Relaxed surfaces of TmHI2 (P63/mmc)

Miller indices refer to the conventional cell with roughly a = 3.9 Å, c = 16.5 Å. A slab's termination, or an adsorbate's site, needn't be the most stable one. Unless it was free, the lattice is the bulk crystal's, which may come from another functional.

A (0001) slab (2 H, 4 I and 2 Tm atoms), relaxed in r2SCAN+rVV10:
8
Lattice="3.9176 0 0 -1.9588 3.3927 0 0 0 27.1559" pbc="T T F"
I 0 2.262 7.653
Tm 0 0 9.736
H 1.959 1.131 9.737
I 0 2.262 11.818
I 1.959 1.131 15.338
Tm 0 0 17.42
H 0 2.262 17.419
I 1.959 1.131 19.502

A (0001) slab (4 H, 8 I and 4 Tm atoms), relaxed in r2SCAN+rVV10 with the first 8 atoms held:
16
Lattice="3.9176 0 0 -1.9588 3.3927 0 0 0 42.4948" pbc="T T F"
I 1.959 1.131 15.319
Tm 0 0 17.413
H 0 2.262 17.413
I 1.959 1.131 19.506
I 0 2.262 22.989
Tm 0 0 25.082
H 1.959 1.131 25.082
I 0 2.262 27.175
I 0 2.262 7.653
Tm 0 0 9.736
H 1.959 1.131 9.737
I 0 2.262 11.818
I 1.959 1.131 30.677
Tm 0 0 32.759
H 0 2.262 32.758
I 1.959 1.131 34.841
